Relaxed point defects in Li6CdGe3Te2Se4S4 (C2)

Each is one defect in a periodic cell, named by the atoms that it adds and removes. Nearby atoms may have rearranged, and its site needn't be the most stable one. Unless it was free, the lattice is the bulk crystal's, which may come from another functional.

One interstitial S atom (Cd3Ge9Li18S13Se12Te6, charge -1, atomic moments summing to 0.6 μB), loosely relaxed in r2SCAN:
61
Lattice="6.3142 -8.8282 0.0111 6.3142 8.8282 0.0111 -0.0224 0 12.8191" pbc="T T T"
Ge 6.301 -3.158 0.024
Ge 6.244 8.676 0.082
Se 4.282 1.301 0.384
S 5.448 4.655 0.557
Se 4.403 -4.293 0.726
Se 10.565 -1.099 0.796
Li 3.217 3.497 1.177
Li 2.851 -2.435 1.438
Li 8.906 0.656 1.512
Te 7.065 -7.348 1.969
Te 6.966 -1.509 1.982
Te 7.329 4.514 2.482
Li 4.894 0.279 2.621
Li 4.892 -5.749 2.739
Li 4.926 6.087 2.689
S 9.422 -4.275 3.327
S 3.184 -1.233 3.466
S 9.536 1.567 3.612
Ge 7.642 -3.161 3.93
Ge 1.324 -0.139 3.936
Ge 7.782 2.759 4.226
S 5.917 1.507 4.445
S 5.822 -4.341 4.464
S 5.854 7.472 4.498
Li 3.867 2.809 4.778
Li 3.796 -3.037 5.005
Li 10.222 -0.095 5.137
Se 8.331 -1.732 5.69
Se 1.968 1.33 5.665
Se 8.404 4.159 6.06
Cd 6.264 -0.213 6.31
Cd 6.245 -5.966 6.432
Cd 6.297 5.744 6.372
Se 4.194 4.149 6.835
Se 4.258 -1.738 7.155
Se 10.571 1.261 7.265
Li 2.333 -0.134 7.694
Li 8.787 -3.007 7.879
Li 8.699 2.803 8.118
S 6.708 1.366 8.265
S 6.773 -4.344 8.368
S 6.723 7.381 8.371
Ge 4.864 2.608 8.518
Ge 4.973 -3.148 8.922
Ge 11.275 -0.212 8.974
S 3.081 1.515 9.224
S 3.209 -4.281 9.577
S 9.511 -1.374 9.58
Li 7.79 -5.721 10.062
Li 7.675 6.007 10.112
Li 7.744 0.194 10.182
Te 5.466 4.244 10.329
Te 5.659 -7.379 10.883
Te 5.614 -1.512 10.866
Li 3.309 0.156 11.221
Li 9.85 3.306 11.574
Li 9.987 -2.665 11.656
Se 8.128 -4.365 12.151
Se 1.674 -1.521 12.227
Se 8.009 1.723 12.22
Ge 5.9 2.716 12.365

One interstitial Se atom (Cd3Ge9Li18S12Se13Te6, charge -2), relaxed in r2SCAN:
61
Lattice="6.3142 -8.8282 0.0111 6.3142 8.8282 0.0111 -0.0224 0 12.8191" pbc="T T T"
Ge 5.155 -2.721 0.386
Se 4.448 1.26 0.631
Se 10.81 -1.253 0.7
Se 3.634 -4.688 0.822
Li 2.961 3.224 1.408
Li 2.309 -2.738 1.473
Li 9.149 0.475 1.492
Te 6.998 -7.319 2.033
Te 6.614 4.207 2.039
Te 7.229 -1.496 2.091
Li 4.782 -5.676 2.724
Li 4.669 6.153 2.745
Li 5.021 0.02 2.763
S 3.072 -1.4 3.305
S 9.451 -4.338 3.505
S 9.4 1.611 3.554
Ge 1.322 -0.215 3.9
Ge 7.695 -3.095 4.004
Ge 7.565 2.721 4.008
S 5.87 -4.348 4.437
S 5.819 7.407 4.465
S 5.792 1.486 4.56
Li 3.872 -3.038 4.867
Li 10.147 -0.099 5.088
Li 3.874 2.873 5.083
Se 2.028 1.204 5.678
Se 8.285 4.264 5.661
Se 8.391 -1.761 5.872
Cd 6.354 -5.973 6.355
Cd 6.284 5.827 6.434
Cd 6.343 -0.179 6.451
Se 4.298 -1.775 7
Se 10.682 1.258 7.158
Se 4.303 4.231 7.208
Li 2.521 -0.129 7.777
Li 8.851 2.968 7.782
Li 8.752 -3.032 8.008
S 6.874 1.614 8.249
S 6.811 -4.435 8.341
S 6.856 7.386 8.39
Ge 5.05 -3.122 8.835
Ge 11.399 -0.171 8.929
Ge 5.058 2.735 8.888
S 3.253 -4.28 9.428
S 9.577 -1.282 9.446
S 3.286 1.531 9.36
Li 7.796 0.238 9.936
Li 7.969 -5.68 10.108
Li 7.828 6.04 10.17
Te 5.849 -1.513 10.624
Te 5.733 -7.298 10.812
Te 5.717 4.295 10.907
Li 3.72 0.169 11.299
Li 9.744 3.162 11.429
Li 9.568 -2.222 11.601
Se 8.788 -4.466 12.088
Se 1.883 -1.381 12.215
Se 8.107 1.303 12.175
Se 6.495 -4.72 12.798
Ge 0.046 -0.091 12.807
Ge 6.248 2.531 12.816

One interstitial Se atom (Cd3Ge9Li18S12Se13Te6, charge -1, atomic moments summing to 0.6 μB), loosely relaxed in r2SCAN:
61
Lattice="6.3142 -8.8282 0.0111 6.3142 8.8282 0.0111 -0.0224 0 12.8191" pbc="T T T"
Ge 6.332 2.546 0.016
Ge 6.346 8.767 0.018
Ge 5.639 -2.881 0.251
Se 4.524 1.231 0.618
Se 10.823 -1.302 0.722
Se 3.827 -4.318 0.809
Li 2.969 3.208 1.337
Li 2.258 -2.595 1.49
Li 9.032 0.293 1.482
Te 6.687 4.221 2.033
Te 6.997 -7.342 2.069
Te 6.998 -1.515 2.224
Li 4.765 -5.676 2.688
Li 4.724 6.123 2.774
Li 4.853 0.118 2.856
S 9.426 -4.336 3.429
S 3.02 -1.372 3.352
S 9.374 1.582 3.45
Ge 1.26 -0.212 3.961
Ge 7.573 2.713 3.996
Ge 7.665 -3.173 4.055
S 5.844 -4.407 4.473
S 5.776 7.396 4.512
S 5.793 1.508 4.582
Li 3.86 -3.054 4.851
Li 10.13 -0.072 5.064
Li 3.851 2.897 5.057
Se 2.003 1.23 5.701
Se 8.302 4.226 5.665
Se 8.388 -1.779 5.851
Cd 6.326 -5.998 6.418
Cd 6.344 -0.192 6.441
Cd 6.3 5.792 6.447
Se 4.278 -1.764 6.983
Se 10.626 1.269 7.157
Se 4.302 4.212 7.201
Li 2.464 -0.147 7.768
Li 8.784 2.924 7.814
Li 8.759 -3.059 7.998
S 6.837 1.535 8.307
S 6.786 -4.41 8.37
S 6.789 7.389 8.399
Ge 4.982 -3.148 8.786
Ge 11.318 -0.179 8.912
Ge 5.02 2.689 8.865
S 3.238 1.51 9.345
S 3.197 -4.281 9.421
S 9.492 -1.282 9.433
Li 7.94 -5.681 10.101
Li 7.754 0.232 10.069
Li 7.818 6.099 10.158
Te 5.67 -1.532 10.646
Te 5.691 -7.329 10.788
Te 5.771 4.243 10.871
Li 3.602 0.24 11.327
Li 9.835 3.299 11.479
Li 9.571 -2.123 11.595
Se 9.211 -4.51 11.894
Se 1.836 -1.343 12.211
Se 8.243 1.426 12.216
Se 6.94 -4.821 12.679

One interstitial Te atom (Cd3Ge9Li18S12Se12Te7, charge -2), loosely relaxed in r2SCAN:
61
Lattice="6.3142 -8.8282 0.0111 6.3142 8.8282 0.0111 -0.0224 0 12.8191" pbc="T T T"
Ge 5 -2.502 0.408
Se 4.492 1.196 0.589
Se 10.814 -1.265 0.659
Se 3.543 -4.588 0.833
Li 3.028 3.167 1.411
Li 2.156 -2.692 1.506
Li 9.099 0.383 1.482
Te 6.566 4.161 2.049
Te 6.978 -7.291 2.057
Te 7.173 -1.495 2.145
Li 4.735 -5.663 2.698
Li 4.653 6.175 2.733
Li 4.983 0.035 2.798
S 3.061 -1.41 3.301
S 9.449 -4.337 3.474
S 9.396 1.575 3.506
Ge 1.304 -0.221 3.893
Ge 7.674 -3.136 4.001
Ge 7.573 2.688 3.999
S 5.856 -4.386 4.437
S 5.816 7.373 4.464
S 5.79 1.478 4.574
Li 3.872 -3.054 4.848
Li 10.153 -0.117 5.075
Li 3.864 2.871 5.064
Se 8.313 4.221 5.65
Se 2.022 1.204 5.671
Se 8.378 -1.78 5.842
Cd 6.346 -5.995 6.376
Cd 6.344 -0.199 6.445
Cd 6.328 5.803 6.419
Se 4.298 -1.789 6.985
Se 10.674 1.236 7.143
Se 4.336 4.223 7.176
Li 2.52 -0.14 7.75
Li 8.841 2.924 7.788
Li 8.774 -3.065 7.966
S 6.873 1.567 8.265
S 6.814 -4.429 8.35
S 6.87 7.36 8.374
Ge 5.033 -3.138 8.818
Ge 11.395 -0.208 8.912
Ge 5.059 2.719 8.855
S 3.261 1.55 9.317
S 3.241 -4.293 9.415
S 9.578 -1.34 9.427
Li 7.806 0.176 9.974
Li 7.973 -5.663 10.111
Li 7.871 6.075 10.16
Te 5.749 -1.481 10.589
Te 5.708 -7.284 10.768
Te 5.814 4.256 10.861
Li 3.645 0.21 11.253
Li 9.737 3.205 11.44
Li 9.936 -2.431 11.473
Se 8.914 -4.532 12.081
Se 1.851 -1.34 12.225
Se 8.161 1.313 12.177
Te 6.426 -4.685 12.796
Ge 0.02 -0.03 12.806
Ge 6.279 2.506 12.805

One interstitial Te atom (Cd3Ge9Li18S12Se12Te7, charge -1, atomic moments summing to 0.6 μB), relaxed in r2SCAN:
61
Lattice="6.3142 -8.8282 0.0111 6.3142 8.8282 0.0111 -0.0224 0 12.8191" pbc="T T T"
Ge 6.318 8.755 0.01
Ge 5.4 -2.608 0.29
Se 4.596 1.161 0.589
Se 10.796 -1.333 0.681
Se 3.706 -4.269 0.821
Li 9.021 0.266 1.447
Li 3.045 3.101 1.373
Li 2.131 -2.569 1.523
Te 6.616 4.202 2.035
Te 6.965 -7.353 2.073
Te 6.948 -1.445 2.253
Li 4.725 -5.655 2.661
Li 4.679 6.137 2.764
Li 4.808 0.145 2.904
S 9.403 -4.347 3.408
S 3.013 -1.394 3.361
S 9.359 1.567 3.415
Ge 7.632 -3.19 4.011
Ge 1.251 -0.234 3.956
Ge 7.566 2.699 3.983
S 5.829 -4.432 4.461
S 5.776 7.363 4.51
S 5.78 1.523 4.606
Li 3.864 -3.069 4.854
Li 10.136 -0.082 5.035
Li 3.828 2.901 5.055
Se 1.994 1.212 5.694
Se 8.327 4.191 5.656
Se 8.383 -1.793 5.798
Cd 6.319 -6.012 6.423
Cd 6.357 -0.203 6.429
Cd 6.335 5.762 6.431
Se 4.296 -1.78 6.977
Se 10.63 1.227 7.145
Se 4.332 4.201 7.184
Li 2.483 -0.165 7.751
Li 8.799 2.891 7.816
Li 8.775 -3.067 7.932
S 6.86 1.495 8.309
S 6.804 -4.397 8.355
S 6.821 7.355 8.376
Ge 5.002 -3.142 8.798
Ge 5.052 2.678 8.847
Ge 11.338 -0.232 8.892
S 3.24 1.531 9.291
S 3.227 -4.295 9.408
S 9.523 -1.352 9.417
Li 7.96 -5.682 10.061
Li 7.813 0.184 10.091
Li 7.872 6.097 10.15
Te 5.604 -1.428 10.618
Te 5.684 -7.35 10.757
Te 5.853 4.235 10.833
Li 3.522 0.311 11.3
Li 9.996 -2.403 11.437
Li 9.862 3.329 11.479
Se 9.127 -4.59 11.972
Se 1.826 -1.33 12.21
Se 8.297 1.445 12.203
Te 6.701 -4.798 12.735
Ge 6.345 2.532 12.808

One interstitial Cd atom (Cd4Ge9Li18S12Se12Te6, charge +2), loosely relaxed in r2SCAN:
61
Lattice="6.3142 -8.8282 0.0111 6.3142 8.8282 0.0111 -0.0224 0 12.8191" pbc="T T T"
Ge 6.345 2.688 0.029
Ge 6.254 -3.175 0.06
Se 4.425 -4.447 0.66
Se 10.645 -1.493 0.7
Se 4.476 1.374 0.671
Li 4.151 4.823 0.714
Li 2.735 -2.711 1.458
Li 9.003 0.303 1.463
Cd 2.395 2.812 1.476
Te 6.911 -1.549 2.008
Te 6.888 4.325 2.027
Te 6.605 -7.605 2.129
Li 4.653 -5.619 2.838
Li 4.818 0.126 2.857
Li 4.865 6.214 2.935
S 9.426 -4.31 3.302
S 3.059 -1.394 3.419
S 9.328 1.579 3.432
Ge 7.589 -3.157 3.947
Ge 7.558 2.711 4.049
Ge 1.31 -0.276 4.093
S 5.852 -4.407 4.504
S 5.778 1.496 4.56
S 5.81 7.419 4.682
Li 3.885 2.921 5.041
Li 3.889 -3.009 5.052
Li 10.16 0.004 5.079
Se 8.356 -1.741 5.661
Se 2.041 1.274 5.703
Se 8.297 4.208 5.714
Cd 6.331 -6.004 6.497
Cd 6.325 -0.157 6.478
Cd 6.296 5.721 6.571
Se 4.304 -1.716 7.2
Se 10.599 1.299 7.21
Se 4.237 4.183 7.228
Li 8.687 -3.018 7.849
Li 2.428 -0.084 7.849
Li 8.71 2.901 7.873
S 6.78 -4.392 8.442
S 6.752 1.528 8.401
S 6.776 7.409 8.443
Ge 4.961 -3.2 8.921
Ge 11.279 -0.209 8.894
Ge 4.919 2.674 8.914
S 9.451 -1.322 9.378
S 3.169 -4.323 9.491
S 3.167 1.51 9.508
Li 7.733 -5.814 10.133
Li 7.753 0.2 10.108
Li 7.76 6.045 10.158
Te 5.602 -7.481 10.925
Te 5.685 -1.585 10.881
Te 5.613 4.32 10.91
Li 9.707 -2.479 11.365
Li 3.531 0.183 11.443
Li 9.814 3.222 11.469
Se 8.175 -4.389 12.215
Se 8.165 1.457 12.238
Se 1.839 -1.508 12.277
Ge 6.244 8.483 12.819

One interstitial Cd atom (Cd4Ge9Li18S12Se12Te6, charge +1, atomic moments summing to 0.6 μB), loosely relaxed in r2SCAN:
61
Lattice="6.3142 -8.8282 0.0111 6.3142 8.8282 0.0111 -0.0224 0 12.8191" pbc="T T T"
Ge 6.359 2.7 0.038
Ge 6.239 -3.189 0.07
Se 4.402 -4.44 0.676
Se 10.64 -1.543 0.667
Se 4.461 1.42 0.686
Li 4.107 4.797 0.745
Li 9.031 0.254 1.425
Li 2.744 -2.637 1.489
Cd 2.314 2.798 1.515
Te 6.898 -1.547 2.007
Te 6.901 4.355 2.03
Te 6.626 -7.67 2.272
Li 4.741 -5.648 2.832
Li 4.808 0.139 2.849
Li 4.89 6.245 2.907
S 9.424 -4.306 3.315
S 9.339 1.591 3.374
S 3.081 -1.361 3.502
Ge 7.583 -3.153 3.949
Ge 7.575 2.715 4.021
Ge 1.34 -0.218 4.214
S 5.842 -4.382 4.529
S 5.792 1.503 4.55
S 5.839 7.387 4.707
Li 10.173 -0.032 4.965
Li 3.88 -2.998 5.078
Li 3.884 2.91 5.057
Se 8.357 -1.72 5.646
Se 8.307 4.188 5.714
Se 2.097 1.287 5.881
Cd 6.32 -6.021 6.493
Cd 6.324 -0.142 6.479
Cd 6.299 5.699 6.572
Se 10.547 1.285 7.053
Se 4.297 -1.691 7.222
Se 4.244 4.167 7.245
Li 8.687 -3.021 7.816
Li 8.726 2.878 7.862
Li 2.422 -0.094 7.963
S 6.773 -4.377 8.418
S 6.755 1.525 8.418
S 6.746 7.401 8.414
Ge 11.235 -0.183 8.786
Ge 4.958 -3.193 8.921
Ge 4.926 2.676 8.947
S 9.429 -1.329 9.326
S 3.161 -4.317 9.47
S 3.18 1.525 9.58
Li 7.688 -5.82 10.114
Li 7.763 0.185 10.118
Li 7.751 6.06 10.138
Te 5.553 -7.476 10.746
Te 5.691 -1.584 10.889
Te 5.619 4.341 10.909
Li 9.721 -2.488 11.336
Li 9.862 3.21 11.441
Li 3.52 0.154 11.494
Se 8.142 -4.42 12.218
Se 1.852 -1.558 12.249
Se 8.18 1.469 12.23
Ge 6.253 8.534 12.778

One interstitial Ge atom (Cd3Ge10Li18S12Se12Te6, charge +4), relaxed in r2SCAN:
61
Lattice="6.3142 -8.8282 0.0111 6.3142 8.8282 0.0111 -0.0224 0 12.8191" pbc="T T T"
Ge 6.234 2.821 0.202
Se 4.369 -4.527 0.588
Se 10.714 -1.451 0.637
Li 3.82 4.768 0.837
Se 4.2 1.548 1.054
Li 2.713 -2.792 1.244
Li 9.03 0.302 1.452
Te 6.598 -7.592 1.897
Te 6.937 -1.593 1.905
Te 6.923 4.371 2.149
Ge 2.545 2.394 2.633
Li 4.631 -5.557 2.778
Li 5.008 6.28 2.832
Li 4.924 -0.022 2.955
S 3.065 -1.532 3.224
S 9.38 -4.33 3.279
S 9.442 1.561 3.386
Ge 1.294 -0.428 3.781
Ge 7.467 -3.076 3.948
Ge 7.692 2.67 4.065
S 5.791 -4.382 4.46
S 5.924 1.441 4.574
S 5.88 7.407 4.664
Se 2.151 1.53 4.931
Li 3.847 -2.97 5.028
Li 10.194 -0.04 4.981
Li 4.363 3.101 5.171
Se 8.405 -1.771 5.632
Se 8.4 4.168 5.733
Cd 6.166 -5.817 6.52
Cd 6.407 -0.154 6.573
Cd 6.429 5.684 6.604
Se 10.67 1.235 7.08
Se 4.355 -1.713 7.175
Se 4.324 4.239 7.329
Li 8.708 -3.01 7.842
Li 8.806 2.832 7.845
Li 2.581 -0.157 8.048
S 6.826 1.551 8.449
S 6.842 7.448 8.381
S 6.804 -4.353 8.455
Ge 11.304 -0.226 8.826
Ge 4.955 -3.187 8.946
Ge 4.999 2.682 8.982
S 9.476 -1.318 9.347
S 3.184 -4.369 9.443
S 3.22 1.543 9.542
Li 7.762 -5.785 10.141
Li 7.753 0.157 10.122
Li 7.743 5.961 10.06
Te 5.537 -7.42 10.789
Te 5.673 -1.592 10.914
Te 5.551 4.343 10.997
Li 9.555 -2.643 11.298
Li 3.516 0.297 11.544
Li 9.611 3.135 11.456
Se 1.882 -1.507 12.097
Se 8.104 -4.586 12.331
Se 7.84 1.36 12.366
Ge 6.258 8.445 12.507
Ge 6.218 -3.314 12.82

One interstitial Ge atom (Cd3Ge10Li18S12Se12Te6, charge +2), loosely relaxed in r2SCAN:
61
Lattice="6.3142 -8.8282 0.0111 6.3142 8.8282 0.0111 -0.0224 0 12.8191" pbc="T T T"
Ge 6.312 -3.265 0.075
Ge 6.159 8.514 0.083
Se 4.504 1.438 0.523
Se 4.416 -4.435 0.627
Se 10.646 -1.55 0.709
Li 2.735 -2.668 1.389
Li 9.048 0.284 1.449
Li 3.027 3.37 1.562
Te 6.877 -7.453 2.014
Te 6.946 -1.582 1.977
Te 6.905 4.343 2.006
Li 4.811 0.131 2.742
Li 4.767 -5.666 2.77
Li 4.818 6.07 2.835
S 3.08 -1.393 3.373
S 9.392 1.588 3.41
S 9.412 -4.259 3.555
Ge 7.589 -3.125 4.022
Ge 1.33 -0.248 4.001
Ge 7.613 2.732 3.977
S 5.791 1.537 4.442
S 5.774 -4.323 4.472
S 5.81 7.437 4.517
Li 10.169 -0.013 5.041
Li 3.835 -2.953 5.066
Li 3.89 2.895 5.08
Se 8.274 -1.602 5.69
Se 2.009 1.281 5.666
Se 8.279 4.204 5.703
Cd 6.249 -6.025 6.333
Cd 6.244 -0.055 6.41
Cd 6.273 5.773 6.45
Se 4.235 -1.595 7.211
Se 10.567 1.289 7.205
Se 4.239 4.192 7.237
Li 8.718 -2.916 7.804
Li 2.373 0.049 7.885
Li 8.675 2.91 7.859
S 6.766 -4.327 8.199
S 6.713 1.516 8.43
S 6.795 7.446 8.363
Ge 4.981 -3.159 8.814
Ge 11.298 -0.212 8.866
Ge 4.998 2.805 8.975
S 3.201 -4.272 9.43
S 9.539 -1.364 9.467
S 3.172 1.647 9.661
Li 7.681 -5.529 9.95
Li 7.892 0.247 10.092
Li 7.827 6.133 10.073
Te 5.926 -1.7 10.817
Te 5.549 -7.434 10.929
Te 5.735 4.408 10.889
Li 3.922 -0.066 11.251
Li 9.903 -2.651 11.413
Li 9.789 3.328 11.427
Ge 2.116 1.698 12.148
Se 1.823 -1.37 12.21
Se 8.248 1.503 12.22
Se 8.27 -4.456 12.251
Ge 6.4 2.761 12.801

One interstitial Ge atom (Cd3Ge10Li18S12Se12Te6, charge +3, atomic moments summing to 0.6 μB), loosely relaxed in r2SCAN:
61
Lattice="6.3142 -8.8282 0.0111 6.3142 8.8282 0.0111 -0.0224 0 12.8191" pbc="T T T"
Ge 6.397 2.755 0.063
Se 4.36 -4.43 0.61
Se 10.717 -1.538 0.663
Se 4.378 1.601 0.754
Li 3.838 4.463 0.859
Li 2.749 -2.671 1.389
Li 9.084 0.269 1.424
Te 6.992 -1.625 1.912
Te 6.716 -7.509 2.011
Te 6.953 4.365 2.043
Li 4.967 0.024 2.739
Li 4.638 -5.612 2.757
Ge 2.865 2.133 2.862
Li 4.919 6.146 2.853
S 9.388 -4.39 3.339
S 3.012 -1.314 3.336
S 9.371 1.546 3.397
Ge 7.488 -3.155 3.94
Ge 1.161 -0.333 3.966
Ge 7.613 2.707 3.996
S 5.754 -4.388 4.46
S 5.789 1.499 4.47
S 5.75 7.353 4.666
Li 3.823 -2.947 4.992
Li 10.126 -0.029 5.045
Li 4.167 3.07 5.253
Se 1.957 1.401 5.439
Se 8.326 -1.764 5.629
Se 8.333 4.187 5.685
Cd 6.201 -5.911 6.49
Cd 6.305 -0.14 6.455
Cd 6.391 5.72 6.616
Se 4.292 -1.701 7.151
Se 10.598 1.254 7.166
Se 4.295 4.277 7.342
Li 2.515 0.011 7.78
Li 8.754 2.895 7.846
Li 8.664 -2.978 7.853
S 6.767 -4.361 8.415
S 6.794 1.535 8.356
S 6.859 7.504 8.369
Ge 4.948 -3.159 8.909
Ge 11.3 -0.224 8.876
Ge 4.991 2.685 8.952
S 3.17 -4.312 9.449
S 9.507 -1.363 9.41
S 3.216 1.528 9.488
Li 7.763 -5.783 10.096
Li 7.79 0.175 10.055
Li 7.781 6.076 10.069
Te 5.601 -7.466 10.865
Te 5.7 -1.579 10.879
Te 5.655 4.332 10.919
Li 9.638 -2.681 11.366
Li 9.771 3.205 11.429
Li 3.502 0.258 11.473
Se 1.875 -1.508 12.196
Se 8.113 1.401 12.246
Se 8.095 -4.604 12.288
Ge 6.267 8.46 12.69
Ge 6.25 -3.294 12.8

S in place of one Li atom (Cd3Ge9Li17S13Se12Te6, charge +1), relaxed in r2SCAN:
60
Lattice="6.3142 -8.8282 0.0111 6.3142 8.8282 0.0111 -0.0224 0 12.8191" pbc="T T T"
Ge 6.277 -3.216 0.113
Ge 6.33 8.56 0.066
Se 4.235 1.769 0.467
Se 4.469 -4.512 0.684
Se 10.72 -1.407 0.685
S 3.189 3.712 0.911
Li 2.774 -2.722 1.422
Li 9.039 0.305 1.426
Te 7.052 -7.477 1.995
Te 6.9 -1.551 2.021
Te 6.905 4.37 1.997
Li 4.629 0.224 2.712
Li 4.794 6.106 2.748
Li 4.931 -5.801 2.812
S 3.069 -1.432 3.418
S 9.389 1.575 3.394
S 9.429 -4.145 3.646
Ge 7.602 2.717 3.943
Ge 1.287 -0.257 3.964
Ge 7.585 -3.092 4.101
S 5.777 1.513 4.401
S 5.805 -4.345 4.54
S 5.775 7.418 4.493
Li 3.844 2.87 5.009
Li 3.834 -3.02 5.062
Li 10.154 -0.017 5.051
Se 2.022 1.229 5.668
Se 8.253 4.194 5.672
Se 8.229 -1.558 5.77
Cd 6.369 -5.986 6.445
Cd 6.174 -0.048 6.428
Cd 6.243 5.786 6.412
Se 4.235 4.197 7.148
Se 4.258 -1.72 7.23
Se 10.639 1.311 7.182
Li 8.736 -2.941 7.843
Li 2.406 -0.052 7.814
Li 8.745 2.917 7.826
S 6.771 1.556 8.343
S 6.825 -4.358 8.407
S 6.784 7.412 8.356
Ge 4.986 -3.207 8.917
Ge 11.325 -0.175 8.884
Ge 4.969 2.747 8.854
S 9.527 -1.308 9.435
S 3.237 1.535 9.444
S 3.22 -4.354 9.508
Li 7.757 -5.868 10.028
Li 7.786 0.214 10.047
Li 7.83 6.079 10.064
Te 5.676 4.42 10.765
Te 5.681 -7.45 10.903
Te 5.748 -1.612 10.907
Li 3.468 0.132 11.333
Li 10.016 -2.457 11.409
Li 9.847 3.135 11.479
Se 8.288 -4.252 11.98
Se 1.84 -1.54 12.225
Se 8.057 1.441 12.222
Ge 6.329 2.868 12.749

S in place of one Li atom (Cd3Ge9Li17S13Se12Te6, charge +3), loosely relaxed in r2SCAN:
60
Lattice="6.3142 -8.8282 0.0111 6.3142 8.8282 0.0111 -0.0224 0 12.8191" pbc="T T T"
Ge 6.149 -3.227 0.241
Se 4.315 1.446 0.449
Se 4.285 -4.455 0.718
Se 10.852 -1.257 0.735
S 2.646 2.924 1.212
Li 2.62 -2.666 1.428
Li 9.058 0.422 1.39
Te 6.901 -7.441 1.872
Te 6.975 -1.551 2.04
Te 6.823 4.36 2.048
Li 4.861 0.183 2.761
Li 4.807 6.146 2.776
Li 4.728 -5.57 2.882
S 3.152 -1.358 3.351
S 9.408 1.59 3.393
S 9.379 -4.203 3.492
Ge 7.626 2.719 3.989
Ge 7.584 -3.103 4.105
Ge 1.443 -0.23 4.059
S 5.878 7.519 4.448
S 5.836 1.504 4.482
S 5.81 -4.331 4.576
Li 10.192 -0.008 5.011
Li 3.947 2.932 5.004
Li 3.898 -2.925 5.083
Se 8.31 4.263 5.637
Se 8.35 -1.619 5.748
Se 2.075 1.322 5.668
Cd 6.29 5.807 6.411
Cd 6.297 -6.033 6.459
Cd 6.303 -0.089 6.48
Se 4.264 4.256 7.134
Se 10.574 1.258 7.155
Se 4.336 -1.699 7.287
Li 2.44 -0.047 7.807
Li 8.757 2.964 7.787
Li 8.738 -2.954 7.882
S 6.812 1.612 8.342
S 6.798 7.431 8.335
S 6.848 -4.415 8.37
Ge 11.29 -0.228 8.836
Ge 4.987 2.772 8.817
Ge 5.023 -3.273 8.91
S 3.265 1.56 9.412
S 3.235 -4.375 9.506
S 9.532 -1.35 9.515
Li 7.795 -5.862 10.002
Li 7.853 0.285 10.016
Li 7.809 6.031 10.019
Te 5.635 -7.393 10.778
Te 5.582 4.447 10.801
Te 5.946 -1.768 10.909
Li 3.685 0.038 11.143
Li 9.74 3.129 11.497
Li 9.875 -2.508 11.572
Se 1.949 -1.496 12.129
Se 8.103 -4.56 12.313
Se 7.895 1.433 12.257
Ge 6.381 8.563 12.59
Ge 6.23 2.928 12.785

S in place of one Li atom (Cd3Ge9Li17S13Se12Te6, charge -1), loosely relaxed in r2SCAN:
60
Lattice="6.3142 -8.8282 0.0111 6.3142 8.8282 0.0111 -0.0224 0 12.8191" pbc="T T T"
Ge 6.444 8.623 0.031
Se 10.806 -1.336 0.596
Se 4.466 1.553 0.63
Se 4.606 -4.486 0.718
Li 9.481 0.689 1.339
Li 2.924 -2.72 1.403
Li 2.828 3.334 1.383
Te 7.08 -1.488 1.861
Te 7.094 -7.377 1.975
Te 6.925 4.445 1.959
Li 4.914 0.182 2.697
Li 4.804 6.157 2.666
S 10.458 1.682 3.231
S 9.446 -4.21 3.406
S 3.181 -1.355 3.377
S 8.495 1.16 3.616
Ge 7.63 -3.062 3.921
Ge 1.382 -0.202 3.898
Ge 7.205 2.889 4.049
S 5.877 -4.343 4.278
S 5.921 7.358 4.426
S 5.424 1.654 4.565
Li 3.905 -3.075 4.911
Li 10.36 -0.029 4.985
Li 3.582 3.036 5.109
Se 8.31 -1.642 5.711
Se 1.918 1.246 5.705
Se 8.258 4.222 5.688
Cd 6.2 -5.918 6.237
Cd 6.26 -0.056 6.351
Cd 6.321 5.873 6.462
Se 4.282 -1.715 7.099
Se 10.601 1.278 7.18
Se 4.292 4.299 7.213
Li 2.47 -0.032 7.821
Li 8.746 2.915 7.841
Li 8.701 -2.926 7.871
S 6.772 -4.37 8.283
S 6.779 1.554 8.327
S 6.815 7.462 8.407
Ge 5.009 -3.136 8.855
Ge 11.325 -0.144 8.93
Ge 5 2.779 8.887
S 3.237 1.598 9.447
S 3.233 -4.292 9.452
S 9.543 -1.303 9.482
Li 7.812 -5.668 10.047
Li 7.787 0.227 10.09
Li 7.826 6.084 10.118
Te 5.718 -1.543 10.822
Te 5.703 4.391 10.847
Te 5.747 -7.379 10.871
Li 3.619 0.288 11.438
Li 9.901 -2.6 11.453
Li 9.929 3.327 11.5
Se 8.253 -4.366 12.139
Se 1.961 -1.468 12.213
Se 8.213 1.575 12.175
Ge 6.34 -3.213 12.825
Ge 6.323 2.751 12.827
